Relaxed structures from a DFT study of one Ag atom on free-standing pristine monolayer GaSe

They can include metastable forms and reference structures, such as a clean host or a free molecule. Learned potentials proposed many of the starting structures, and made any amorphous part.

A slab (1 Ag, 32 Ga and 32 Se atoms, net moment 1 μB), relaxed in r2SCAN+rVV10:
65
Lattice="15.0029 0 0 -7.5014 12.9929 0 0 0 19" pbc="T T F"
Se 1.874 1.083 6.198
Se 5.63 1.076 6.165
Se 9.369 1.076 6.164
Se 13.126 1.083 6.197
Se -0.002 4.327 6.19
Se 3.746 4.34 6.165
Se 7.5 4.331 6.172
Se 11.254 4.341 6.164
Se -1.876 7.58 6.185
Se 1.873 7.58 6.184
Se 5.615 7.578 6.165
Se 9.385 7.578 6.165
Se -3.756 10.83 6.19
Se -0.002 10.827 6.185
Se 3.753 10.83 6.19
Se 7.5 10.828 6.197
Ga -0.002 2.165 7.35
Ga 3.765 2.175 7.331
Ga 7.5 2.163 7.327
Ga 11.234 2.175 7.33
Ga -1.881 5.413 7.339
Ga 1.877 5.413 7.339
Ga 5.622 5.415 7.327
Ga 9.378 5.415 7.327
Ga 7.5 8.644 7.33
Ga -3.755 8.659 7.339
Ga -0.002 8.662 7.343
Ga 3.751 8.659 7.339
Ga -1.876 11.914 7.339
Ga 1.872 11.914 7.339
Ga 5.626 11.911 7.349
Ga -5.629 11.911 7.35
Ga -0.001 2.171 9.784
Ga 3.768 2.176 9.766
Ga 7.5 2.165 9.759
Ga 11.233 2.176 9.765
Ga -1.882 5.413 9.771
Ga 1.879 5.413 9.771
Ga 5.624 5.415 9.759
Ga 9.376 5.414 9.759
Ga 7.501 8.642 9.765
Ga -3.756 8.658 9.771
Ga -0.001 8.662 9.774
Ga 3.753 8.658 9.771
Ga -5.624 11.908 9.784
Ga -1.876 11.916 9.771
Ga 1.872 11.916 9.771
Ga 5.62 11.908 9.783
Se 5.633 1.087 10.928
Se 9.368 1.087 10.927
Se -0.002 4.335 10.935
Se 3.757 4.336 10.927
Se 7.5 4.331 10.914
Se 11.243 4.336 10.927
Se -1.879 7.578 10.93
Se 1.877 7.578 10.93
Se 5.625 7.571 10.927
Se 9.376 7.571 10.927
Se -3.749 10.826 10.935
Se -0.002 10.831 10.93
Se 3.746 10.826 10.935
Se 1.867 1.079 10.96
Se 13.133 1.079 10.96
Se 7.5 10.836 10.961
Ag 15.001 0 12.836

A slab (1 Ag, 32 Ga and 32 Se atoms, net moment 1 μB), relaxed in r2SCAN+rVV10:
65
Lattice="15.0029 0 0 -7.5014 12.9929 0 0 0 19" pbc="T T F"
Se 1.88 1.079 6.115
Se 5.627 1.079 6.117
Se 9.372 1.079 6.116
Se 13.12 1.079 6.114
Se -0.002 4.338 6.115
Se 3.751 4.332 6.11
Se 7.499 4.33 6.119
Se 11.248 4.332 6.109
Se -1.875 7.583 6.116
Se 1.872 7.583 6.117
Se 5.624 7.579 6.119
Se 9.376 7.58 6.119
Se -3.748 10.827 6.116
Se -0.002 10.827 6.121
Se 3.745 10.827 6.116
Se 7.499 10.824 6.109
Ga -0.002 2.166 7.248
Ga 3.755 2.169 7.272
Ga 7.5 2.165 7.276
Ga 11.245 2.169 7.271
Ga -1.883 5.417 7.272
Ga 1.879 5.417 7.273
Ga 5.623 5.413 7.275
Ga 9.377 5.413 7.275
Ga -3.751 8.662 7.276
Ga -0.002 8.662 7.277
Ga 3.749 8.662 7.276
Ga 7.5 8.663 7.275
Ga -5.628 11.903 7.272
Ga -1.877 11.91 7.276
Ga 1.873 11.91 7.276
Ga 5.625 11.904 7.271
Ga -0.001 2.166 9.676
Ga 3.76 2.169 9.706
Ga 7.5 2.166 9.708
Ga 11.241 2.168 9.705
Ga -1.885 5.422 9.705
Ga 1.882 5.422 9.706
Ga 5.625 5.414 9.708
Ga 9.374 5.414 9.707
Ga -3.753 8.662 9.708
Ga -0.002 8.66 9.708
Ga 3.75 8.662 9.708
Ga 7.5 8.661 9.707
Ga -5.625 11.9 9.705
Ga -1.879 11.911 9.708
Ga 1.876 11.911 9.707
Ga 5.622 11.9 9.704
Se 1.865 1.088 10.873
Se 5.627 1.083 10.868
Se 9.374 1.084 10.868
Se 13.136 1.088 10.873
Se -0.002 4.32 10.873
Se 3.751 4.332 10.868
Se 7.5 4.331 10.865
Se 11.249 4.332 10.867
Se -1.878 7.58 10.868
Se 1.876 7.58 10.868
Se 5.625 7.579 10.865
Se 9.375 7.579 10.865
Se -3.752 10.826 10.868
Se -0.002 10.827 10.864
Se 3.749 10.826 10.868
Se 7.5 10.826 10.867
Ag -0.002 2.168 12.891

A slab (1 Ag, 32 Ga and 32 Se atoms, net moment 1 μB), relaxed in r2SCAN+rVV10:
65
Lattice="15.0029 0 0 -7.5014 12.9929 0 0 0 19" pbc="T T F"
Se 1.871 1.113 6.165
Se 5.625 1.104 6.172
Se 9.378 1.113 6.165
Se 13.126 1.1 6.191
Se -0.003 4.353 6.184
Se 3.74 4.35 6.166
Se 7.509 4.35 6.166
Se 11.251 4.353 6.185
Se -1.877 7.599 6.184
Se 1.878 7.602 6.191
Se 5.625 7.6 6.196
Se 9.371 7.602 6.191
Se -3.746 10.841 6.165
Se -0.008 10.841 6.164
Se 3.749 10.848 6.197
Se 7.5 10.848 6.198
Ga 0.002 2.186 7.339
Ga 3.747 2.187 7.327
Ga 7.502 2.187 7.327
Ga 11.247 2.186 7.339
Ga -1.877 5.435 7.343
Ga 1.876 5.431 7.339
Ga 5.625 5.417 7.331
Ga 9.373 5.431 7.339
Ga -3.751 8.686 7.339
Ga -0.003 8.686 7.339
Ga -5.611 11.941 7.33
Ga -1.877 11.928 7.327
Ga 1.857 11.941 7.33
Ga 5.624 11.93 7.35
Ga 3.751 8.684 7.35
Ga 7.498 8.684 7.35
Ga 0.004 2.185 9.771
Ga 3.749 2.187 9.759
Ga 7.5 2.187 9.759
Ga 11.245 2.185 9.771
Ga -1.877 5.434 9.774
Ga 1.878 5.43 9.771
Ga 5.625 5.415 9.766
Ga 9.371 5.43 9.772
Ga -3.751 8.688 9.771
Ga -0.003 8.688 9.771
Ga 3.746 8.68 9.784
Ga 7.503 8.68 9.784
Ga -5.609 11.941 9.766
Ga -1.877 11.93 9.759
Ga 1.855 11.941 9.766
Ga 5.624 11.936 9.784
Se 1.881 1.108 10.927
Se 5.624 1.103 10.915
Se 9.368 1.108 10.928
Se 13.126 1.107 10.935
Se 3.749 4.343 10.927
Se 7.5 4.343 10.927
Se 0.001 4.35 10.93
Se 11.248 4.35 10.93
Se -1.877 7.603 10.93
Se 1.871 7.598 10.935
Se 9.378 7.598 10.935
Se -3.744 10.852 10.927
Se -0.01 10.852 10.927
Se 5.624 7.608 10.963
Se 3.756 10.844 10.96
Se 7.493 10.844 10.96
Ag 5.624 9.77 12.836

A slab (1 Ag, 32 Ga and 32 Se atoms, net moment 1 μB), relaxed in r2SCAN+rVV10:
65
Lattice="15.0029 0 0 -7.5014 12.9929 0 0 0 19" pbc="T T F"
Se 1.844 1.099 6.202
Se 5.595 1.099 6.195
Se 9.353 1.093 6.165
Se 13.091 1.091 6.166
Se 3.72 4.344 6.192
Se 11.222 4.348 6.173
Se -0.027 4.357 6.166
Se 7.468 4.358 6.165
Se -1.897 7.595 6.167
Se 1.845 7.597 6.186
Se 5.595 7.598 6.186
Se 9.336 7.594 6.167
Se -3.782 10.844 6.2
Se -0.034 10.847 6.192
Se 3.721 10.843 6.186
Se 7.476 10.847 6.194
Ga -0.048 2.192 7.333
Ga 7.486 2.191 7.329
Ga 11.222 2.18 7.328
Ga -1.903 5.432 7.329
Ga 1.841 5.43 7.34
Ga 5.6 5.431 7.339
Ga 9.344 5.432 7.328
Ga -3.782 8.66 7.333
Ga -0.033 8.676 7.34
Ga 3.719 8.679 7.345
Ga 7.473 8.676 7.342
Ga 1.847 11.931 7.339
Ga 5.594 11.931 7.341
Ga 3.722 2.181 7.351
Ga -5.654 11.927 7.354
Ga -1.907 11.929 7.351
Ga -0.049 2.193 9.768
Ga 3.722 2.187 9.785
Ga 7.488 2.193 9.765
Ga 11.223 2.182 9.759
Ga -1.905 5.431 9.761
Ga 1.84 5.429 9.772
Ga 5.602 5.43 9.771
Ga 9.346 5.431 9.759
Ga -3.781 8.659 9.768
Ga -0.034 8.675 9.772
Ga 3.721 8.679 9.776
Ga 7.475 8.675 9.774
Ga -5.66 11.924 9.788
Ga -1.903 11.925 9.785
Ga 1.847 11.933 9.771
Ga 5.594 11.933 9.774
Se 9.354 1.105 10.926
Se 13.089 1.104 10.93
Se 11.222 4.348 10.916
Se -0.038 4.353 10.93
Se 3.721 4.351 10.935
Se 7.479 4.352 10.927
Se -1.905 7.587 10.928
Se 1.843 7.595 10.931
Se 5.598 7.594 10.931
Se 9.346 7.587 10.93
Se -0.028 10.844 10.934
Se 3.72 10.848 10.932
Se 7.468 10.843 10.938
Se 1.853 1.096 10.962
Se 5.589 1.096 10.962
Se -3.78 10.853 10.965
Ag 3.72 0.015 12.835

A slab (1 Ag, 32 Ga and 32 Se atoms, net moment 1 μB), relaxed in r2SCAN+rVV10:
65
Lattice="15.0029 0 0 -7.5014 12.9929 0 0 0 19" pbc="T T F"
Se 5.538 7.528 6.898
Se 9.461 7.528 6.898
Se 3.736 4.338 7.047
Se 11.264 4.338 7.046
Se 7.5 10.937 6.971
Se 1.867 1.113 7.105
Se 5.619 1.095 7.061
Se 9.381 1.095 7.061
Se 13.133 1.113 7.105
Se 7.5 4.335 7.082
Se -0.001 4.363 7.067
Se -1.878 7.61 7.08
Se 1.875 7.61 7.08
Se -3.775 10.864 7.104
Se -0.002 10.854 7.062
Se 3.772 10.864 7.104
Ga 7.5 8.51 7.868
Ga 3.759 2.197 8.23
Ga 7.5 2.16 8.225
Ga 11.241 2.197 8.229
Ga -1.884 5.431 8.224
Ga 1.881 5.431 8.224
Ga 5.62 5.427 8.216
Ga 9.38 5.427 8.216
Ga -3.781 8.677 8.211
Ga -0.002 8.697 8.232
Ga 3.778 8.677 8.211
Ga -1.871 11.933 8.237
Ga 1.868 11.933 8.237
Ga -0.002 2.215 8.254
Ga -5.622 11.961 8.289
Ga 5.619 11.961 8.289
Ag 7.501 10.155 9.728
Ga 7.5 7.689 10.299
Ga -3.814 8.671 10.647
Ga 3.811 8.671 10.647
Ga -0.002 2.236 10.685
Ga 3.764 2.213 10.656
Ga 7.5 2.152 10.654
Ga 11.236 2.213 10.655
Ga -1.886 5.445 10.655
Ga 1.883 5.445 10.656
Ga 5.598 5.409 10.655
Ga 9.402 5.409 10.655
Ga -0.002 8.698 10.656
Ga -1.88 11.927 10.668
Ga 1.876 11.927 10.668
Ga -5.65 12.002 10.789
Ga 5.647 12.001 10.789
Se 5.619 1.098 11.822
Se 9.381 1.098 11.822
Se 1.899 1.196 11.844
Se 13.101 1.196 11.843
Se 3.734 4.347 11.834
Se 7.5 4.323 11.781
Se 11.266 4.346 11.834
Se -0.002 4.402 11.828
Se -1.896 7.623 11.784
Se 1.893 7.623 11.785
Se -3.758 10.837 11.815
Se 3.755 10.837 11.815
Se -0.002 10.852 11.829
Se 5.611 7.55 11.856
Se 9.388 7.55 11.856
Se 7.5 11.082 12.102

A slab (1 Ag, 32 Ga and 32 Se atoms, net moment 1 μB), relaxed in r2SCAN+rVV10:
65
Lattice="15.0029 0 0 -7.5014 12.9929 0 0 0 19" pbc="T T F"
Se 1.875 1.086 6.253
Se 5.649 1.069 7.089
Se 9.376 1.09 7.147
Se 13.102 1.069 7.088
Se 7.502 4.333 7.12
Se 11.249 4.332 7.12
Se -0.001 4.36 7.087
Se 3.749 4.36 7.089
Se -1.882 7.576 7.148
Se 1.874 7.575 7.135
Se 5.63 7.577 7.147
Se 9.375 7.578 7.121
Se -3.726 10.813 7.086
Se -0.006 10.83 7.135
Se 3.754 10.831 7.135
Se 7.475 10.813 7.087
Ga 0.184 2.06 7.906
Ga 3.564 2.059 7.907
Ga -5.627 12.124 7.903
Ga 7.485 2.176 8.287
Ga 11.266 2.176 8.287
Ga -1.878 5.396 8.287
Ga 1.874 5.399 8.284
Ga 5.627 5.396 8.287
Ga 9.376 5.414 8.284
Ga -3.768 8.671 8.287
Ga 0.001 8.664 8.288
Ga 3.747 8.664 8.288
Ga 7.516 8.67 8.288
Ga -1.89 11.918 8.284
Ga 1.874 11.908 8.288
Ga 5.638 11.918 8.284
Ag 1.873 1.08 9.502
Ga 7.485 2.176 10.714
Ga 11.266 2.176 10.715
Ga -1.878 5.396 10.714
Ga 1.874 5.399 10.718
Ga 5.626 5.396 10.714
Ga 9.376 5.414 10.717
Ga -3.768 8.671 10.714
Ga 0.002 8.664 10.714
Ga 3.747 8.664 10.714
Ga 7.516 8.67 10.715
Ga -1.89 11.918 10.718
Ga 1.874 11.908 10.714
Ga 5.638 11.918 10.718
Ga 0.182 2.06 11.095
Ga 3.564 2.06 11.095
Ga -5.628 12.123 11.099
Se 5.649 1.069 11.913
Se 9.375 1.09 11.855
Se 13.101 1.069 11.914
Se 7.502 4.333 11.881
Se 11.249 4.332 11.882
Se -0.001 4.361 11.915
Se 3.749 4.36 11.914
Se -1.883 7.576 11.854
Se 1.874 7.575 11.868
Se 5.63 7.576 11.855
Se 9.376 7.577 11.881
Se -3.726 10.813 11.916
Se -0.006 10.831 11.867
Se 3.754 10.83 11.867
Se 7.474 10.813 11.916
Se 1.874 1.086 12.747

A slab (1 Ag, 32 Ga and 32 Se atoms, net moment 1 μB), relaxed in r2SCAN+rVV10:
65
Lattice="15.0029 0 0 -7.5014 12.9929 0 0 0 19" pbc="T T F"
Se 1.911 1.105 7.068
Se 5.63 1.08 7.133
Se 9.369 1.081 7.132
Se 13.088 1.105 7.067
Se 3.749 4.337 7.133
Se 7.499 4.331 7.114
Se 11.25 4.338 7.132
Se -0.002 4.397 7.06
Se -1.875 7.581 7.126
Se 1.873 7.581 7.126
Se 5.62 7.576 7.133
Se 9.38 7.577 7.133
Se -3.695 10.795 7.061
Se -0.001 10.826 7.126
Se 3.693 10.795 7.062
Se 7.5 10.785 7.067
Ga -0.002 2.247 8.219
Ga -5.558 11.87 8.221
Ga 5.555 11.871 8.221
Ga 3.749 2.166 8.28
Ga 7.5 2.172 8.284
Ga 11.251 2.166 8.279
Ga -1.873 5.42 8.281
Ga 1.87 5.42 8.28
Ga 5.629 5.411 8.285
Ga 9.37 5.411 8.284
Ga -3.745 8.663 8.281
Ga -0.001 8.663 8.284
Ga 3.742 8.663 8.282
Ga 7.5 8.663 8.28
Ga -1.873 11.904 8.282
Ga 1.87 11.905 8.282
Ag -0.001 0 9.505
Ga 3.749 2.165 10.715
Ga 7.5 2.172 10.712
Ga 11.251 2.166 10.714
Ga -1.873 5.421 10.716
Ga 1.869 5.42 10.716
Ga 5.629 5.411 10.713
Ga 9.37 5.411 10.712
Ga -3.744 8.662 10.717
Ga -0.001 8.662 10.715
Ga 3.741 8.662 10.717
Ga 7.5 8.663 10.715
Ga -1.873 11.903 10.717
Ga 1.87 11.904 10.718
Ga -0.002 2.256 10.768
Ga -5.549 11.865 10.77
Ga 5.546 11.865 10.77
Se 1.908 1.103 11.919
Se 5.629 1.081 11.864
Se 9.37 1.081 11.864
Se 13.092 1.103 11.919
Se 3.749 4.337 11.864
Se 7.499 4.332 11.883
Se 11.25 4.337 11.863
Se -0.002 4.4 11.938
Se -1.875 7.58 11.873
Se 1.873 7.58 11.873
Se 5.62 7.577 11.864
Se 9.38 7.576 11.864
Se -3.692 10.793 11.939
Se -0.002 10.826 11.873
Se 3.688 10.793 11.94
Se 7.5 10.789 11.92

A slab (1 Ag, 32 Ga and 32 Se atoms, net moment 1 μB), relaxed in r2SCAN+rVV10:
65
Lattice="15.0029 0 0 -7.5014 12.9929 0 0 0 19" pbc="T T F"
Se 1.875 1.19 6.899
Se -3.664 10.784 6.898
Se 3.738 4.345 7.047
Se 0 10.82 7.047
Se 7.406 10.779 6.98
Se 5.62 1.086 7.083
Se 9.369 1.078 7.063
Se 13.106 1.052 7.104
Se -0.027 4.321 7.082
Se 7.488 4.337 7.063
Se 11.228 4.324 7.063
Se -1.904 7.571 7.082
Se 1.848 7.57 7.07
Se 5.596 7.577 7.104
Se 9.333 7.586 7.103
Se 3.728 10.813 7.104
Ga -5.492 11.994 7.871
Ga 0 2.139 8.213
Ga 3.735 2.169 8.218
Ga 7.504 2.174 8.226
Ga 11.229 2.166 8.239
Ga -1.907 5.403 8.233
Ga 1.864 5.404 8.225
Ga 5.602 5.397 8.23
Ga 9.36 5.404 8.238
Ga -3.78 8.686 8.211
Ga -0.02 8.667 8.225
Ga -1.886 11.905 8.218
Ga 1.843 11.909 8.23
Ga 3.708 8.645 8.255
Ga 7.46 8.634 8.291
Ga 5.575 11.898 8.292
Ag 8.08 11.168 9.728
Ga -4.783 12.405 10.301
Ga 0.022 2.114 10.649
Ga -3.792 8.719 10.648
Ga 3.74 2.198 10.657
Ga 7.512 2.178 10.655
Ga 11.239 2.161 10.669
Ga -1.907 5.403 10.657
Ga 1.853 5.396 10.656
Ga 5.591 5.385 10.656
Ga 9.361 5.415 10.669
Ga 3.689 8.634 10.687
Ga -0.033 8.662 10.656
Ga -1.86 11.895 10.657
Ga 1.827 11.905 10.657
Ga 7.41 8.638 10.791
Ga 5.554 11.853 10.792
Se 5.632 1.093 11.783
Se 9.366 1.077 11.822
Se 13.121 1.082 11.82
Se -0.029 4.3 11.785
Se 3.729 4.344 11.836
Se 7.485 4.336 11.821
Se 11.23 4.325 11.83
Se 5.539 7.506 11.847
Se -1.924 7.581 11.784
Se 1.813 7.55 11.827
Se 9.366 7.585 11.819
Se -0.006 10.813 11.835
Se 3.638 10.799 11.848
Se 1.893 1.116 11.859
Se -3.721 10.837 11.859
Se 7.278 10.705 12.102

A slab (1 Ag, 32 Ga and 32 Se atoms, net moment 1 μB), relaxed in r2SCAN+rVV10:
65
Lattice="15.0029 0 0 -7.5014 12.9929 0 0 0 19" pbc="T T F"
Se 7.722 10.717 6.897
Se 13.106 1.125 7.144
Se 3.718 10.848 7.145
Se 1.878 1.092 7.184
Se 5.634 1.087 7.179
Se 9.368 1.104 7.219
Se 0.026 4.31 7.215
Se 3.77 4.336 7.171
Se 7.515 4.346 7.178
Se 11.271 4.355 7.165
Se 9.459 7.517 7.155
Se -1.816 7.561 7.172
Se 1.92 7.591 7.214
Se 5.634 7.597 7.185
Se -3.641 10.81 7.155
Se 0.004 10.823 7.164
Ga 7.59 8.654 8.211
Ga -5.557 11.863 8.209
Ga 3.762 2.172 8.332
Ga 7.487 2.19 8.345
Ga 11.26 2.209 8.344
Ga -1.855 5.408 8.344
Ga 1.904 5.413 8.343
Ga 5.64 5.426 8.332
Ga 9.408 5.395 8.344
Ga -3.693 8.644 8.314
Ga 0.03 8.672 8.344
Ga -1.828 11.916 8.344
Ga 1.856 11.906 8.343
Ga -0.026 2.125 8.353
Ga 3.786 8.727 8.353
Ga 4.778 12.416 8.705
Ag 6.924 11.192 9.269
Ga 7.541 8.648 10.71
Ga -3.712 8.654 10.745
Ga -5.58 11.908 10.71
Ga -0.004 2.151 10.789
Ga 3.771 2.177 10.762
Ga 7.494 2.186 10.774
Ga 11.265 2.179 10.783
Ga -1.866 5.416 10.775
Ga 1.904 5.414 10.767
Ga 5.64 5.414 10.762
Ga 9.397 5.407 10.77
Ga 0.017 8.677 10.775
Ga 3.775 8.695 10.789
Ga -1.844 11.92 10.77
Ga 1.883 11.917 10.783
Ga 5.494 12.003 11.133
Se 1.893 1.062 11.896
Se 5.631 1.089 11.938
Se 9.378 1.098 11.917
Se 0.024 4.332 11.919
Se 3.772 4.335 11.937
Se 7.512 4.347 11.938
Se -1.85 7.581 11.931
Se 1.9 7.581 11.92
Se 5.667 7.598 11.895
Se 9.403 7.587 11.895
Se -3.731 10.824 11.894
Se 11.263 4.356 11.953
Se -0.002 10.83 11.953
Se 7.595 10.79 12.027
Se 13.124 1.201 12.103
Se 3.661 10.795 12.101

A slab (32 Ga and 32 Se atoms), relaxed in r2SCAN+rVV10:
64
Lattice="15.0029 0 0 -7.5014 12.9929 0 0 0 19" pbc="T T F"
Se 1.874 1.083 7.126
Se 5.624 1.083 7.126
Se 9.375 1.083 7.126
Se 13.126 1.083 7.126
Se -0.002 4.332 7.126
Se 3.749 4.331 7.126
Se 7.5 4.331 7.128
Se 11.25 4.331 7.126
Se -1.877 7.579 7.126
Se 1.874 7.58 7.126
Se 5.624 7.579 7.126
Se 9.375 7.579 7.126
Se -3.752 10.827 7.126
Se -0.002 10.828 7.127
Se 3.749 10.827 7.126
Se 7.5 10.828 7.126
Ga -0.002 2.166 8.284
Ga 3.748 2.165 8.283
Ga 7.5 2.165 8.285
Ga 11.251 2.166 8.283
Ga -1.877 5.414 8.284
Ga 1.874 5.414 8.284
Ga 5.624 5.414 8.285
Ga 9.376 5.414 8.285
Ga -3.753 8.662 8.284
Ga -0.002 8.662 8.284
Ga 3.749 8.662 8.284
Ga 7.5 8.663 8.283
Ga -5.628 11.91 8.285
Ga -1.877 11.911 8.284
Ga 1.874 11.911 8.284
Ga 5.624 11.91 8.284
Ga -0.001 2.166 10.716
Ga 3.751 2.167 10.715
Ga 7.5 2.166 10.716
Ga 11.249 2.167 10.715
Ga -1.877 5.414 10.716
Ga 1.873 5.414 10.716
Ga 5.624 5.414 10.716
Ga 9.376 5.414 10.716
Ga -3.752 8.662 10.716
Ga -0.001 8.662 10.716
Ga 3.749 8.663 10.716
Ga 7.501 8.661 10.715
Ga -5.628 11.911 10.716
Ga -1.877 11.91 10.716
Ga 1.874 11.91 10.716
Ga 5.625 11.91 10.716
Se 1.874 1.083 11.872
Se 5.625 1.083 11.874
Se 9.376 1.083 11.874
Se 13.126 1.083 11.873
Se -0.002 4.332 11.874
Se 3.749 4.331 11.874
Se 7.5 4.331 11.874
Se 11.251 4.331 11.874
Se -1.877 7.579 11.874
Se 1.874 7.579 11.874
Se 5.625 7.58 11.874
Se 9.375 7.58 11.874
Se -3.752 10.828 11.874
Se -0.002 10.828 11.874
Se 3.749 10.828 11.874
Se 7.5 10.828 11.873
